Relaxed structures from a DFT study of a neutral Al atom on Si's site in clean Si(001)-2×1, with its top two layers of Ge

They can include metastable forms and reference structures, such as a clean host or a free molecule. Learned potentials proposed many of the starting structures, and made any amorphous part.

A slab (AlGe32H32Si191, net moment 1 μB), relaxed in r2SCAN+rVV10 with the first 64 atoms held:
256
Lattice="15.3748 0 0 0 15.3748 0 0 0 32.5" pbc="T T F"
H 1.133 1.922 6
H 2.711 1.922 6
H 4.977 1.922 6
H 6.554 1.922 6
H 8.82 1.922 6
H 10.398 1.922 6
H 12.664 1.922 6
H 14.242 1.922 6
H 1.133 5.766 6
H 2.711 5.766 6
H 4.977 5.766 6
H 6.554 5.766 6
H 8.82 5.766 6
H 10.398 5.766 6
H 12.664 5.766 6
H 14.242 5.766 6
H 1.133 9.609 6
H 2.711 9.609 6
H 4.977 9.609 6
H 6.554 9.609 6
H 8.82 9.609 6
H 10.398 9.609 6
H 12.664 9.609 6
H 14.242 9.609 6
H 1.133 13.453 6
H 2.711 13.453 6
H 4.977 13.453 6
H 6.554 13.453 6
H 8.82 13.453 6
H 10.398 13.453 6
H 12.664 13.453 6
H 14.242 13.453 6
Si 0 1.922 6.968
Si 3.844 1.922 6.968
Si 7.687 1.922 6.968
Si 11.531 1.922 6.968
Si 0 5.766 6.968
Si 3.844 5.766 6.968
Si 7.687 5.766 6.968
Si 11.531 5.766 6.968
Si 0 9.609 6.968
Si 3.844 9.609 6.968
Si 7.687 9.609 6.968
Si 11.531 9.609 6.968
Si 0 13.453 6.968
Si 3.844 13.453 6.968
Si 7.687 13.453 6.968
Si 11.531 13.453 6.968
Si 0 0 8.327
Si 3.844 0 8.327
Si 7.687 0 8.327
Si 11.531 0 8.327
Si 0 3.844 8.327
Si 3.844 3.844 8.327
Si 7.687 3.844 8.327
Si 11.531 3.844 8.327
Si 0 7.687 8.327
Si 3.844 7.687 8.327
Si 7.687 7.687 8.327
Si 11.531 7.687 8.327
Si 0 11.531 8.327
Si 3.844 11.531 8.327
Si 7.687 11.531 8.327
Si 11.531 11.531 8.327
Si 1.922 0 9.682
Si 5.766 0 9.686
Si 9.609 0 9.682
Si 13.453 0.001 9.686
Si 1.922 3.844 9.682
Si 5.765 3.844 9.686
Si 9.609 3.844 9.682
Si 13.453 3.844 9.687
Si 1.922 7.687 9.682
Si 5.766 7.687 9.686
Si 9.609 7.687 9.682
Si 13.453 7.687 9.687
Si 1.922 11.531 9.682
Si 5.765 11.531 9.686
Si 9.609 11.531 9.682
Si 13.453 11.53 9.686
Si 1.922 1.922 11.038
Si 5.766 1.922 11.046
Si 9.609 1.922 11.039
Si 13.453 1.923 11.048
Si 1.922 5.766 11.039
Si 5.766 5.766 11.047
Si 9.609 5.766 11.039
Si 13.453 5.766 11.048
Si 1.922 9.609 11.039
Si 5.766 9.609 11.046
Si 9.609 9.609 11.038
Si 13.453 9.609 11.048
Si 1.921 13.453 11.039
Si 5.766 13.453 11.046
Si 9.61 13.453 11.039
Si 13.453 13.453 11.043
Si 0.006 1.923 12.402
Si 3.839 1.923 12.401
Si 7.692 1.923 12.401
Si 11.526 1.923 12.403
Si 0.005 5.765 12.402
Si 3.839 5.766 12.402
Si 7.692 5.765 12.402
Si 11.526 5.766 12.402
Si 0.005 9.608 12.402
Si 3.839 9.608 12.401
Si 7.692 9.608 12.401
Si 11.526 9.608 12.402
Si 0.002 13.452 12.399
Si 3.84 13.454 12.401
Si 7.691 13.452 12.401
Si 11.529 13.454 12.399
Si 0.003 -0.001 13.757
Si 3.835 0.001 13.76
Si 7.692 0 13.758
Si 11.523 0 13.76
Si 0.01 3.844 13.763
Si 3.839 3.844 13.761
Si 7.697 3.843 13.762
Si 11.525 3.845 13.762
Si 0.006 7.686 13.762
Si 3.835 7.688 13.762
Si 7.693 7.687 13.761
Si 11.521 7.687 13.763
Si 0.009 11.531 13.76
Si 3.839 11.531 13.758
Si 7.696 11.53 13.76
Si 11.528 11.532 13.757
Si 5.764 0.003 15.104
Si 13.451 0.005 15.105
Si 1.926 3.845 15.137
Si 5.767 3.845 15.105
Si 9.611 3.845 15.138
Si 13.455 3.845 15.105
Si 1.92 7.686 15.138
Si 5.764 7.686 15.105
Si 9.605 7.686 15.137
Si 13.451 7.686 15.105
Si 1.925 11.533 15.132
Si 5.767 11.528 15.104
Si 9.614 11.534 15.13
Si 13.455 11.526 15.105
Si 1.917 15.371 15.13
Si 9.606 15.373 15.132
Si 13.453 13.453 16.449
Si 1.917 1.916 16.494
Si 5.765 1.924 16.46
Si 9.61 1.918 16.496
Si 13.45 1.927 16.462
Si 1.928 5.765 16.507
Si 5.766 5.765 16.46
Si 9.603 5.766 16.507
Si 13.453 5.766 16.458
Si 1.921 9.613 16.496
Si 5.766 9.607 16.46
Si 9.614 9.615 16.494
Si 13.456 9.604 16.462
Si 1.927 13.453 16.5
Si 5.766 13.453 16.453
Si 9.604 13.453 16.5
Si 3.857 1.915 17.83
Si 7.67 1.927 17.835
Si 11.549 1.924 17.842
Si 15.352 1.931 17.839
Si 3.873 5.766 17.848
Si 7.659 5.765 17.848
Si 11.552 5.766 17.838
Si 15.354 5.765 17.838
Si 3.861 9.604 17.835
Si 7.674 9.617 17.83
Si 11.554 9.6 17.839
Si 15.357 9.607 17.843
Si 15.352 13.449 17.828
Si 3.874 13.455 17.841
Si 7.657 13.451 17.841
Si 11.553 13.456 17.828
Si 3.895 0.001 19.208
Si 7.654 0.004 19.192
Si 3.868 3.828 19.19
Si 7.63 3.837 19.208
Si 11.539 3.849 19.201
Si 15.331 3.852 19.208
Si 3.901 7.694 19.208
Si 7.663 7.703 19.189
Si 11.575 7.68 19.208
Si 15.367 7.682 19.201
Si 3.877 11.528 19.192
Si 7.636 11.53 19.208
Si 11.558 11.533 19.179
Si 15.333 11.534 19.197
Si 11.573 15.371 19.196
Si 15.348 15.372 19.179
Si 9.61 0.002 20.475
Si 1.918 3.856 20.491
Si 9.585 3.865 20.501
Si 1.947 7.667 20.502
Si 9.613 7.676 20.491
Si 1.921 11.53 20.475
Si 9.606 11.535 20.471
Si 1.925 15.371 20.471
Si 5.786 0.002 20.649
Si 5.735 3.814 20.617
Si 13.427 3.845 20.623
Si 5.796 7.718 20.617
Si 13.479 7.686 20.624
Si 5.745 11.531 20.649
Si 13.434 11.536 20.616
Si 13.472 15.369 20.616
Si 1.914 1.919 21.795
Si 9.6 1.923 21.806
Si 1.932 9.608 21.806
Si 9.617 9.612 21.796
Si 1.924 13.452 21.806
Si 9.607 13.454 21.806
Si 1.927 5.755 21.875
Si 9.604 5.777 21.872
Si 5.756 1.926 22.033
Si 13.446 1.914 21.99
Si 13.453 5.765 22.007
Si 5.774 9.606 22.033
Si 13.461 9.617 21.991
Si 5.765 13.453 22.026
Si 13.453 13.452 22.005
Al 5.765 5.766 22.093
Ge 11.472 1.804 23.326
Ge 0.041 2.035 23.331
Ge 11.49 9.495 23.332
Ge 0.061 9.725 23.326
Ge 0.056 13.303 23.348
Ge 11.475 13.6 23.347
Ge 3.753 1.838 23.351
Ge 7.749 2.063 23.37
Ge 0.026 5.603 23.364
Ge 11.503 5.926 23.361
Ge 3.783 9.469 23.37
Ge 7.777 9.695 23.352
Ge 7.748 13.296 23.356
Ge 3.783 13.611 23.356
Ge 7.772 5.606 23.479
Ge 3.759 5.928 23.482
Ge 10.593 3.861 24.23
Ge 0.938 7.668 24.23
Ge 2.844 11.542 24.195
Ge 10.551 11.541 24.197
Ge 0.979 15.363 24.197
Ge 8.689 15.365 24.194
Ge 2.758 3.879 24.254
Ge 8.773 7.654 24.256
Ge 11.046 0.021 25.043
Ge 0.487 11.508 25.042
Ge 3.332 0.032 25.058
Ge 0.396 3.802 25.064
Ge 8.282 3.799 25.137
Ge 3.248 7.734 25.137
Ge 11.136 7.727 25.064
Ge 8.199 11.501 25.059

A slab (AlGe32H32Si191, net moment 1 μB), relaxed in r2SCAN+rVV10 with the first 64 atoms held:
256
Lattice="15.3748 0 0 0 15.3748 0 0 0 32.5" pbc="T T F"
H 1.133 1.922 6
H 2.711 1.922 6
H 4.977 1.922 6
H 6.554 1.922 6
H 8.82 1.922 6
H 10.398 1.922 6
H 12.664 1.922 6
H 14.242 1.922 6
H 1.133 5.766 6
H 2.711 5.766 6
H 4.977 5.766 6
H 6.554 5.766 6
H 8.82 5.766 6
H 10.398 5.766 6
H 12.664 5.766 6
H 14.242 5.766 6
H 1.133 9.609 6
H 2.711 9.609 6
H 4.977 9.609 6
H 6.554 9.609 6
H 8.82 9.609 6
H 10.398 9.609 6
H 12.664 9.609 6
H 14.242 9.609 6
H 1.133 13.453 6
H 2.711 13.453 6
H 4.977 13.453 6
H 6.554 13.453 6
H 8.82 13.453 6
H 10.398 13.453 6
H 12.664 13.453 6
H 14.242 13.453 6
Si 0 1.922 6.968
Si 3.844 1.922 6.968
Si 7.687 1.922 6.968
Si 11.531 1.922 6.968
Si 0 5.766 6.968
Si 3.844 5.766 6.968
Si 7.687 5.766 6.968
Si 11.531 5.766 6.968
Si 0 9.609 6.968
Si 3.844 9.609 6.968
Si 7.687 9.609 6.968
Si 11.531 9.609 6.968
Si 0 13.453 6.968
Si 3.844 13.453 6.968
Si 7.687 13.453 6.968
Si 11.531 13.453 6.968
Si 0 0 8.327
Si 3.844 0 8.327
Si 7.687 0 8.327
Si 11.531 0 8.327
Si 0 3.844 8.327
Si 3.844 3.844 8.327
Si 7.687 3.844 8.327
Si 11.531 3.844 8.327
Si 0 7.687 8.327
Si 3.844 7.687 8.327
Si 7.687 7.687 8.327
Si 11.531 7.687 8.327
Si 0 11.531 8.327
Si 3.844 11.531 8.327
Si 7.687 11.531 8.327
Si 11.531 11.531 8.327
Si 1.922 0 9.682
Si 5.765 0 9.686
Si 9.609 0 9.682
Si 13.453 0.001 9.686
Si 1.922 3.844 9.682
Si 5.766 3.844 9.686
Si 9.609 3.844 9.682
Si 13.453 3.844 9.687
Si 1.922 7.687 9.682
Si 5.765 7.687 9.686
Si 9.609 7.687 9.682
Si 13.453 7.687 9.687
Si 1.922 11.531 9.682
Si 5.766 11.531 9.686
Si 9.609 11.531 9.682
Si 13.453 11.53 9.686
Si 1.922 1.922 11.038
Si 5.765 1.922 11.046
Si 9.609 1.922 11.038
Si 13.453 1.923 11.048
Si 1.922 5.765 11.039
Si 5.765 5.766 11.047
Si 9.609 5.766 11.039
Si 13.453 5.766 11.047
Si 1.922 9.609 11.038
Si 5.766 9.609 11.046
Si 9.609 9.609 11.038
Si 13.453 9.609 11.048
Si 1.921 13.453 11.039
Si 5.765 13.453 11.045
Si 9.61 13.453 11.039
Si 13.453 13.453 11.043
Si 0.005 1.922 12.402
Si 3.839 1.923 12.401
Si 7.692 1.922 12.401
Si 11.525 1.923 12.402
Si 0.005 5.765 12.402
Si 3.839 5.765 12.402
Si 7.692 5.766 12.402
Si 11.526 5.765 12.402
Si 0.006 9.608 12.402
Si 3.839 9.609 12.401
Si 7.692 9.608 12.401
Si 11.526 9.609 12.402
Si 0.002 13.453 12.399
Si 3.84 13.453 12.401
Si 7.691 13.453 12.401
Si 11.529 13.453 12.399
Si 0.008 -0.001 13.759
Si 3.839 0.001 13.758
Si 7.696 0 13.76
Si 11.528 0 13.758
Si 0.006 3.844 13.762
Si 3.834 3.844 13.762
Si 7.692 3.844 13.761
Si 11.521 3.844 13.763
Si 0.01 7.686 13.763
Si 3.838 7.688 13.761
Si 7.696 7.687 13.762
Si 11.525 7.687 13.762
Si 0.003 11.531 13.758
Si 3.835 11.531 13.76
Si 7.692 11.53 13.758
Si 11.523 11.532 13.76
Si 1.925 -0.002 15.132
Si 5.767 0.003 15.104
Si 13.455 0.005 15.105
Si 1.92 3.845 15.138
Si 5.764 3.845 15.105
Si 9.605 3.844 15.137
Si 13.451 3.845 15.105
Si 1.926 7.687 15.137
Si 5.767 7.686 15.105
Si 9.611 7.686 15.137
Si 13.455 7.686 15.105
Si 1.917 11.535 15.13
Si 5.764 11.529 15.104
Si 9.606 11.532 15.131
Si 13.451 11.526 15.105
Si 9.614 15.371 15.13
Si 13.453 13.453 16.449
Si 1.921 1.918 16.497
Si 5.766 1.924 16.459
Si 9.614 1.916 16.494
Si 13.456 1.927 16.462
Si 1.928 5.766 16.507
Si 5.765 5.766 16.46
Si 9.603 5.765 16.506
Si 13.453 5.766 16.459
Si 1.917 9.615 16.494
Si 5.765 9.607 16.459
Si 9.61 9.613 16.496
Si 13.45 9.604 16.462
Si 1.927 13.453 16.5
Si 5.765 13.453 16.453
Si 9.604 13.452 16.5
Si 3.861 1.927 17.834
Si 7.674 1.914 17.83
Si 11.553 1.928 17.839
Si 15.357 1.926 17.843
Si 3.872 5.766 17.848
Si 7.659 5.766 17.847
Si 11.552 5.762 17.837
Si 15.354 5.769 17.838
Si 3.857 9.617 17.83
Si 7.67 9.604 17.834
Si 11.548 9.605 17.843
Si 15.352 9.603 17.84
Si 11.554 13.447 17.828
Si 3.873 13.451 17.841
Si 7.657 13.455 17.841
Si 15.352 13.459 17.828
Si 3.877 0.004 19.192
Si 7.637 0 19.208
Si 15.333 -0.001 19.197
Si 3.901 3.838 19.208
Si 7.664 3.828 19.189
Si 11.575 3.849 19.208
Si 15.367 3.852 19.201
Si 3.868 7.703 19.189
Si 7.63 7.693 19.208
Si 11.539 7.678 19.201
Si 15.331 7.682 19.208
Si 3.895 11.531 19.208
Si 7.654 11.527 19.192
Si 11.573 11.531 19.197
Si 15.348 11.537 19.18
Si 11.558 15.369 19.179
Si 1.921 0.006 20.475
Si 1.947 3.87 20.502
Si 9.613 3.852 20.491
Si 1.918 7.68 20.491
Si 9.584 7.661 20.502
Si 1.924 11.54 20.471
Si 9.61 11.526 20.475
Si 9.607 15.366 20.471
Si 5.745 0 20.649
Si 5.796 3.813 20.616
Si 13.479 3.846 20.624
Si 5.736 7.718 20.616
Si 13.426 7.685 20.624
Si 5.786 11.531 20.649
Si 13.472 11.537 20.616
Si 13.433 15.368 20.616
Si 1.932 1.928 21.805
Si 9.617 1.915 21.794
Si 1.914 9.618 21.795
Si 9.598 9.604 21.804
Si 9.608 13.447 21.808
Si 1.923 13.459 21.808
Si 9.604 5.75 21.875
Si 1.929 5.782 21.874
Si 5.776 1.925 22.032
Si 13.46 1.914 21.989
Si 13.452 5.765 22.009
Si 5.756 9.606 22.033
Si 13.445 9.616 21.99
Si 5.766 13.453 22.027
Si 13.453 13.452 22.007
Al 5.766 5.765 22.091
Ge 0.06 1.804 23.325
Ge 7.779 1.837 23.349
Ge 11.489 2.034 23.329
Ge 0.041 9.495 23.33
Ge 3.753 9.695 23.349
Ge 11.469 9.725 23.325
Ge 0.056 13.601 23.349
Ge 3.783 2.063 23.367
Ge 11.505 5.603 23.366
Ge 0.027 5.926 23.363
Ge 7.749 9.469 23.367
Ge 3.784 13.296 23.359
Ge 11.476 13.303 23.351
Ge 7.748 13.61 23.359
Ge 3.762 5.603 23.484
Ge 7.77 5.926 23.483
Ge 0.94 3.86 24.229
Ge 10.591 7.669 24.23
Ge 0.979 11.539 24.198
Ge 8.688 11.541 24.195
Ge 2.843 15.365 24.194
Ge 10.553 15.364 24.198
Ge 8.773 3.878 24.256
Ge 2.758 7.653 24.254
Ge 0.487 0.022 25.043
Ge 11.045 11.506 25.044
Ge 8.2 0.032 25.059
Ge 3.251 3.796 25.138
Ge 11.135 3.8 25.065
Ge 0.397 7.729 25.063
Ge 8.281 7.735 25.137
Ge 3.332 11.499 25.059

A slab (AlGe32H32Si191, net moment 1 μB), relaxed in r2SCAN+rVV10 with the first 64 atoms held:
256
Lattice="15.3748 0 0 0 15.3748 0 0 0 32.5" pbc="T T F"
H 1.133 1.922 6
H 2.711 1.922 6
H 4.977 1.922 6
H 6.554 1.922 6
H 8.82 1.922 6
H 10.398 1.922 6
H 12.664 1.922 6
H 14.242 1.922 6
H 1.133 5.766 6
H 2.711 5.766 6
H 4.977 5.766 6
H 6.554 5.766 6
H 8.82 5.766 6
H 10.398 5.766 6
H 12.664 5.766 6
H 14.242 5.766 6
H 1.133 9.609 6
H 2.711 9.609 6
H 4.977 9.609 6
H 6.554 9.609 6
H 8.82 9.609 6
H 10.398 9.609 6
H 12.664 9.609 6
H 14.242 9.609 6
H 1.133 13.453 6
H 2.711 13.453 6
H 4.977 13.453 6
H 6.554 13.453 6
H 8.82 13.453 6
H 10.398 13.453 6
H 12.664 13.453 6
H 14.242 13.453 6
Si 0 1.922 6.968
Si 3.844 1.922 6.968
Si 7.687 1.922 6.968
Si 11.531 1.922 6.968
Si 0 5.766 6.968
Si 3.844 5.766 6.968
Si 7.687 5.766 6.968
Si 11.531 5.766 6.968
Si 0 9.609 6.968
Si 3.844 9.609 6.968
Si 7.687 9.609 6.968
Si 11.531 9.609 6.968
Si 0 13.453 6.968
Si 3.844 13.453 6.968
Si 7.687 13.453 6.968
Si 11.531 13.453 6.968
Si 0 0 8.327
Si 3.844 0 8.327
Si 7.687 0 8.327
Si 11.531 0 8.327
Si 0 3.844 8.327
Si 3.844 3.844 8.327
Si 7.687 3.844 8.327
Si 11.531 3.844 8.327
Si 0 7.687 8.327
Si 3.844 7.687 8.327
Si 7.687 7.687 8.327
Si 11.531 7.687 8.327
Si 0 11.531 8.327
Si 3.844 11.531 8.327
Si 7.687 11.531 8.327
Si 11.531 11.531 8.327
Si 1.922 -0.001 9.683
Si 5.766 0 9.687
Si 9.609 0 9.682
Si 13.453 0 9.687
Si 1.922 3.845 9.681
Si 5.765 3.845 9.687
Si 9.609 3.844 9.682
Si 13.453 3.844 9.687
Si 1.922 7.686 9.681
Si 5.766 7.687 9.686
Si 9.609 7.687 9.682
Si 13.453 7.687 9.686
Si 1.922 11.53 9.682
Si 5.765 11.531 9.687
Si 9.609 11.531 9.682
Si 13.453 11.531 9.687
Si 1.922 1.924 11.037
Si 5.766 1.923 11.046
Si 9.609 1.923 11.038
Si 13.452 1.923 11.047
Si 1.922 5.766 11.04
Si 5.766 5.766 11.048
Si 9.609 5.766 11.039
Si 13.452 5.766 11.048
Si 1.922 9.607 11.036
Si 5.766 9.609 11.046
Si 9.609 9.608 11.038
Si 13.452 9.609 11.046
Si 1.922 13.451 11.039
Si 5.766 13.453 11.048
Si 9.609 13.453 11.038
Si 13.452 13.453 11.048
Si 0.006 1.925 12.399
Si 3.839 1.924 12.4
Si 7.693 1.923 12.401
Si 11.525 1.924 12.402
Si 0.005 5.766 12.403
Si 3.839 5.768 12.403
Si 7.693 5.766 12.402
Si 11.525 5.767 12.403
Si 0.005 9.607 12.399
Si 3.838 9.607 12.398
Si 7.693 9.607 12.401
Si 11.526 9.608 12.401
Si 0.005 13.453 12.403
Si 3.839 13.451 12.403
Si 7.693 13.451 12.402
Si 11.525 13.453 12.402
Si 0.006 0.004 13.757
Si 3.83 0.002 13.757
Si 7.693 0 13.758
Si 11.519 0.002 13.759
Si 0.008 3.845 13.762
Si 3.839 3.846 13.761
Si 7.699 3.844 13.762
Si 11.524 3.846 13.762
Si 0.004 7.688 13.762
Si 3.835 7.69 13.763
Si 7.694 7.687 13.763
Si 11.519 7.688 13.763
Si 0.011 11.527 13.758
Si 3.841 11.525 13.758
Si 7.699 11.528 13.76
Si 11.524 11.529 13.759
Si 1.917 0.007 15.136
Si 9.605 0.003 15.136
Si 13.451 0.008 15.098
Si 1.925 3.848 15.135
Si 5.769 3.844 15.104
Si 9.612 3.846 15.14
Si 13.453 3.847 15.106
Si 1.919 7.691 15.136
Si 5.765 7.686 15.107
Si 9.606 7.686 15.141
Si 13.449 7.688 15.105
Si 1.928 11.531 15.131
Si 5.771 11.517 15.103
Si 9.613 11.525 15.138
Si 13.455 11.526 15.099
Si 5.759 15.371 15.096
Si 5.763 1.916 16.448
Si 5.759 13.444 16.44
Si 13.463 13.455 16.437
Si 1.918 1.93 16.505
Si 9.607 1.924 16.505
Si 13.443 1.926 16.458
Si 1.921 5.77 16.502
Si 5.769 5.765 16.459
Si 9.609 5.766 16.511
Si 13.447 5.768 16.46
Si 1.925 9.614 16.502
Si 5.781 9.6 16.47
Si 9.611 9.606 16.511
Si 13.447 9.608 16.459
Si 1.924 13.454 16.493
Si 9.61 13.451 16.495
Si 3.87 1.92 17.835
Si 7.655 1.918 17.833
Si 11.549 1.934 17.848
Si 15.341 1.941 17.838
Si 3.868 5.768 17.836
Si 7.662 5.76 17.848
Si 15.349 5.776 17.836
Si 3.875 9.606 17.837
Si 15.35 9.627 17.833
Si 7.653 13.435 17.817
Si 3.867 13.451 17.83
Si 11.569 13.459 17.813
Si 15.355 13.459 17.827
Si 11.554 5.77 17.851
Si 7.678 9.59 17.868
Si 11.553 9.6 17.852
Si 15.354 0.009 19.178
Si 3.863 3.845 19.191
Si 7.636 3.834 19.199
Si 11.521 3.854 19.216
Si 15.306 3.863 19.205
Si 3.9 7.686 19.2
Si 7.703 7.66 19.238
Si 11.567 7.68 19.228
Si 15.354 7.706 19.184
Si 3.874 11.531 19.19
Si 7.648 11.531 19.203
Si 11.571 11.548 19.175
Si 15.329 11.546 19.199
Si 3.89 15.371 19.193
Si 7.651 15.352 19.167
Si 11.584 15.368 19.183
Si 9.61 15.312 20.438
Si 1.93 0.006 20.472
Si 1.901 3.842 20.469
Si 9.562 3.839 20.509
Si 1.934 7.701 20.47
Si 1.916 11.533 20.477
Si 9.624 11.546 20.464
Si 13.48 0.013 20.612
Si 5.745 3.844 20.628
Si 13.41 3.875 20.643
Si 9.646 7.634 20.568
Si 5.793 7.692 20.633
Si 13.483 7.719 20.626
Si 5.75 11.529 20.63
Si 13.435 11.556 20.628
Si 5.784 15.362 20.618
Si 9.619 1.86 21.709
Si 1.915 1.925 21.813
Si 1.906 5.771 21.782
Si 1.927 9.615 21.819
Si 9.619 9.627 21.756
Si 9.62 13.441 21.829
Si 1.924 13.458 21.802
Si 5.736 1.913 21.989
Si 13.459 1.935 21.986
Si 5.701 5.769 22.012
Si 13.486 5.816 22.024
Si 5.772 9.609 22.012
Si 13.455 9.64 22.009
Si 5.765 13.449 22.013
Si 13.459 13.482 22.008
Al 9.579 5.669 22.121
Ge 11.44 1.848 23.243
Ge 7.757 1.937 23.248
Ge 0.081 5.654 23.343
Ge 3.734 5.901 23.337
Ge 11.453 9.586 23.314
Ge 7.785 9.731 23.286
Ge 0.062 13.338 23.345
Ge 3.784 13.584 23.348
Ge 3.781 1.78 23.361
Ge 0.043 2.073 23.356
Ge 3.799 9.471 23.362
Ge 0.053 9.767 23.36
Ge 7.739 13.284 23.365
Ge 11.498 13.69 23.376
Ge 7.464 5.761 23.608
Ge 11.685 6.115 23.563
Ge 0.972 0.02 24.191
Ge 2.85 3.836 24.188
Ge 10.844 4.01 24.151
Ge 0.981 7.714 24.195
Ge 8.633 7.688 24.245
Ge 2.872 11.527 24.192
Ge 10.549 11.637 24.185
Ge 8.696 15.324 24.211
Ge 8.435 3.829 24.625
Ge 11.063 0.135 25.043
Ge 0.488 3.864 25.039
Ge 3.343 7.682 25.045
Ge 8.188 11.485 25.037
Ge 0.507 11.556 25.042
Ge 3.335 15.366 25.044
Ge 11.009 7.898 25.123
